Relaxed structures from a DFT study of CC(O)CO adsorbed on Mo(111)

They can include metastable forms and reference structures, such as a clean host or a free molecule. Learned potentials proposed many of the starting structures, and made any amorphous part.

A slab (C3Mo84O2), relaxed in rev-vdW-DF2 with the first 42 atoms held:
89
Lattice="11.7814 0 0 -5.8907 10.203 0 0 0 25" pbc="T T F"
Mo 9.257 0.486 6
Mo 1.683 1.943 6
Mo 5.891 3.401 6
Mo -1.683 4.859 6
Mo 2.525 6.316 6
Mo 6.732 7.774 6
Mo -0.841 9.231 6
Mo 6.732 0.972 6.909
Mo -0.841 2.429 6.909
Mo 3.366 3.887 6.909
Mo 7.574 5.344 6.909
Mo 0 6.802 6.909
Mo 4.208 8.26 6.909
Mo -3.366 9.717 6.909
Mo 0 0 7.818
Mo 4.208 1.458 7.818
Mo 8.415 2.915 7.818
Mo 0.842 4.373 7.818
Mo 5.049 5.83 7.818
Mo -2.525 7.288 7.818
Mo 1.683 8.745 7.818
Mo 9.257 0.486 8.727
Mo 1.683 1.943 8.727
Mo 5.891 3.401 8.727
Mo -1.683 4.859 8.727
Mo 2.525 6.316 8.727
Mo 6.732 7.774 8.727
Mo -0.841 9.231 8.727
Mo 6.732 0.972 9.636
Mo -0.841 2.429 9.636
Mo 3.366 3.887 9.636
Mo 7.574 5.344 9.636
Mo 0 6.802 9.636
Mo 4.208 8.26 9.636
Mo -3.366 9.717 9.636
Mo 0 0 10.545
Mo 4.208 1.458 10.545
Mo 8.415 2.915 10.545
Mo 0.842 4.373 10.545
Mo 5.049 5.83 10.545
Mo -2.525 7.288 10.545
Mo 1.683 8.745 10.545
Mo 9.264 0.487 11.462
Mo 1.682 1.929 11.468
Mo 5.894 3.42 11.472
Mo -1.687 4.855 11.463
Mo 2.529 6.321 11.457
Mo 6.741 7.77 11.477
Mo -0.855 9.232 11.454
Mo 6.727 0.981 12.373
Mo -0.839 2.421 12.392
Mo 3.369 3.887 12.387
Mo 7.591 5.348 12.418
Mo 0.004 6.79 12.366
Mo 4.216 8.256 12.395
Mo -3.359 9.702 12.392
Mo 4.195 1.458 13.296
Mo 8.408 2.927 13.293
Mo 0.842 4.351 13.287
Mo 5.056 5.85 13.32
Mo -2.525 7.277 13.313
Mo 1.644 8.762 13.262
Mo 5.905 10.173 13.335
Mo 9.253 0.518 14.233
Mo 2.489 6.292 14.228
Mo -0.867 9.208 14.238
Mo 1.675 1.926 14.252
Mo 5.892 3.434 14.273
Mo -1.68 4.854 14.271
Mo 6.763 7.777 14.343
Mo 6.716 0.979 14.987
Mo -0.835 2.408 15.026
Mo 3.359 3.891 15.018
Mo 0.053 6.77 14.995
Mo 3.996 8.289 15.036
Mo -3.27 9.792 15.1
Mo 7.618 5.255 15.152
Mo 0.848 4.349 15.749
Mo 4.273 1.518 15.771
Mo 8.431 2.851 15.764
Mo 4.994 5.821 15.79
Mo -2.308 7.262 15.83
Mo 1.6 8.801 15.764
Mo 5.881 10.15 15.836
C 5.618 8.005 16.261
C 6.809 7.415 16.755
C -3.798 8.257 16.923
O 6.826 6.054 17.001
O -4.123 9.581 17.033

A slab (C3Mo84O2), relaxed in rev-vdW-DF2 with the first 42 atoms held:
89
Lattice="11.7814 0 0 -5.8907 10.203 0 0 0 25" pbc="T T F"
Mo 9.257 0.486 6
Mo 1.683 1.943 6
Mo 5.891 3.401 6
Mo -1.683 4.859 6
Mo 2.525 6.316 6
Mo 6.732 7.774 6
Mo -0.841 9.231 6
Mo 6.732 0.972 6.909
Mo -0.841 2.429 6.909
Mo 3.366 3.887 6.909
Mo 7.574 5.344 6.909
Mo 0 6.802 6.909
Mo 4.208 8.26 6.909
Mo -3.366 9.717 6.909
Mo 0 0 7.818
Mo 4.208 1.458 7.818
Mo 8.415 2.915 7.818
Mo 0.842 4.373 7.818
Mo 5.049 5.83 7.818
Mo -2.525 7.288 7.818
Mo 1.683 8.745 7.818
Mo 9.257 0.486 8.727
Mo 1.683 1.943 8.727
Mo 5.891 3.401 8.727
Mo -1.683 4.859 8.727
Mo 2.525 6.316 8.727
Mo 6.732 7.774 8.727
Mo -0.841 9.231 8.727
Mo 6.732 0.972 9.636
Mo -0.841 2.429 9.636
Mo 3.366 3.887 9.636
Mo 7.574 5.344 9.636
Mo 0 6.802 9.636
Mo 4.208 8.26 9.636
Mo -3.366 9.717 9.636
Mo 0 0 10.545
Mo 4.208 1.458 10.545
Mo 8.415 2.915 10.545
Mo 0.842 4.373 10.545
Mo 5.049 5.83 10.545
Mo -2.525 7.288 10.545
Mo 1.683 8.745 10.545
Mo 9.264 0.484 11.462
Mo 1.681 1.946 11.457
Mo 5.888 3.412 11.464
Mo -1.671 4.866 11.472
Mo 2.519 6.323 11.472
Mo 6.719 7.765 11.469
Mo -0.839 9.219 11.454
Mo 6.731 0.98 12.363
Mo -0.845 2.432 12.396
Mo 3.363 3.886 12.391
Mo 7.58 5.348 12.398
Mo -0.002 6.81 12.408
Mo 4.199 8.262 12.399
Mo -3.372 9.7 12.377
Mo 4.211 1.42 13.254
Mo 8.428 2.929 13.292
Mo 0.845 4.386 13.321
Mo 5.022 5.839 13.331
Mo -2.513 7.279 13.302
Mo 1.681 8.754 13.293
Mo 5.874 10.191 13.29
Mo 9.229 0.478 14.248
Mo 1.648 1.913 14.228
Mo 5.91 3.43 14.249
Mo -1.663 4.875 14.288
Mo 2.502 6.348 14.273
Mo 6.72 7.759 14.278
Mo -0.824 9.211 14.251
Mo 6.71 1.038 14.982
Mo -0.842 2.434 15.031
Mo 3.405 3.677 15.013
Mo 7.575 5.343 15.036
Mo -3.384 9.706 14.993
Mo 4.228 8.335 15.134
Mo -0.074 6.837 15.164
Mo 8.43 2.939 15.748
Mo 0.035 0.011 15.767
Mo 4.212 1.364 15.754
Mo 0.854 4.361 15.803
Mo 5.019 5.829 15.798
Mo -2.593 7.309 15.773
Mo 1.585 9 15.857
C 2.924 5.277 16.184
C 2.252 6.394 16.722
C 2.997 7.642 16.858
O 0.909 6.227 17.031
O 2.44 8.594 17.633

A slab (C3Mo84O2), relaxed in rev-vdW-DF2 with the first 42 atoms held:
89
Lattice="11.7814 0 0 -5.8907 10.203 0 0 0 25" pbc="T T F"
Mo 9.257 0.486 6
Mo 1.683 1.943 6
Mo 5.891 3.401 6
Mo -1.683 4.859 6
Mo 2.525 6.316 6
Mo 6.732 7.774 6
Mo -0.841 9.231 6
Mo 6.732 0.972 6.909
Mo -0.841 2.429 6.909
Mo 3.366 3.887 6.909
Mo 7.574 5.344 6.909
Mo 0 6.802 6.909
Mo 4.208 8.26 6.909
Mo -3.366 9.717 6.909
Mo 0 0 7.818
Mo 4.208 1.458 7.818
Mo 8.415 2.915 7.818
Mo 0.842 4.373 7.818
Mo 5.049 5.83 7.818
Mo -2.525 7.288 7.818
Mo 1.683 8.745 7.818
Mo 9.257 0.486 8.727
Mo 1.683 1.943 8.727
Mo 5.891 3.401 8.727
Mo -1.683 4.859 8.727
Mo 2.525 6.316 8.727
Mo 6.732 7.774 8.727
Mo -0.841 9.231 8.727
Mo 6.732 0.972 9.636
Mo -0.841 2.429 9.636
Mo 3.366 3.887 9.636
Mo 7.574 5.344 9.636
Mo 0 6.802 9.636
Mo 4.208 8.26 9.636
Mo -3.366 9.717 9.636
Mo 0 0 10.545
Mo 4.208 1.458 10.545
Mo 8.415 2.915 10.545
Mo 0.842 4.373 10.545
Mo 5.049 5.83 10.545
Mo -2.525 7.288 10.545
Mo 1.683 8.745 10.545
Mo 9.253 0.49 11.48
Mo 1.678 1.944 11.461
Mo 5.898 3.395 11.471
Mo -1.686 4.857 11.462
Mo 2.52 6.316 11.467
Mo 6.723 7.779 11.46
Mo -0.834 9.234 11.463
Mo -0.012 6.795 12.334
Mo 6.739 0.966 12.417
Mo -0.834 2.436 12.413
Mo 3.373 3.875 12.38
Mo 7.575 5.341 12.399
Mo 4.188 8.262 12.398
Mo -3.372 9.714 12.385
Mo 11.764 -0.001 13.305
Mo 4.211 1.46 13.299
Mo 8.437 2.912 13.327
Mo 0.837 4.381 13.308
Mo 5.049 5.831 13.293
Mo -2.52 7.299 13.253
Mo 1.665 8.727 13.315
Mo 1.692 1.916 14.241
Mo -1.682 4.886 14.237
Mo 2.511 6.29 14.22
Mo -0.867 9.247 14.217
Mo 9.21 0.488 14.296
Mo 5.895 3.379 14.274
Mo 6.736 7.788 14.251
Mo 3.379 3.879 15.015
Mo 7.52 5.366 15.013
Mo -0.012 6.855 15.024
Mo 4.151 8.256 15.026
Mo -3.38 9.711 15.018
Mo 6.713 0.927 15.063
Mo -0.773 2.385 15.104
Mo 5.024 5.837 15.749
Mo 4.19 1.456 15.753
Mo 8.478 2.98 15.795
Mo -2.647 7.278 15.818
Mo 5.876 10.161 15.771
Mo 0.965 4.286 15.862
Mo 1.671 8.64 15.853
C -1.466 4.13 16.268
C -1.229 5.464 16.885
C 0.194 5.883 16.949
O 0.496 7.211 17.105
O -2.196 6.203 17.448
